Relaxed surfaces of NW8 (Fmm2)

Miller indices refer to the conventional cell with roughly a = 37.1 Å, b = 3.1 Å, c = 4.6 Å. A slab's termination, or an adsorbate's site, needn't be the most stable one. Unless it was free, the lattice is the bulk crystal's, which may come from another functional.

A (100) slab (2 N and 16 W atoms), relaxed in r2SCAN with the first 8 atoms held:
18
Lattice="2.7618 0 0 -0.7674 5.1511 0 0 0 33.2896" pbc="T T F"
W 0.966 2.554 13.291
W 1.963 5.13 13.291
W 1.844 1.263 15.523
W 0.079 3.839 15.523
W 0.962 2.551 17.767
W 1.959 5.127 17.767
W 1.848 1.266 19.999
W 0.084 3.842 19.999
N 1.309 0.994 7.728
W 1.021 2.55 8.84
W 1.865 5.1 8.767
W 1.85 1.269 11.037
W 0.08 3.854 11.065
W 1.959 5.141 22.225
W 0.967 2.556 22.253
W 0.138 3.84 24.449
W 1.75 1.238 24.524
N 0.426 2.285 25.561

A (100) slab (1 N and 8 W atoms), relaxed in r2SCAN with the first 5 atoms held:
9
Lattice="2.7618 0 0 -0.9972 2.5755 0 0 0 31.0577" pbc="T T F"
W 0.914 1.266 11.846
W -0.983 2.566 14.091
W 0.809 1.338 16.33
N -0.489 2.227 17.767
W 0.809 1.338 19.204
W 0.916 1.265 7.445
W -0.963 2.552 9.602
W -0.957 2.548 21.463
W 0.948 1.243 23.628
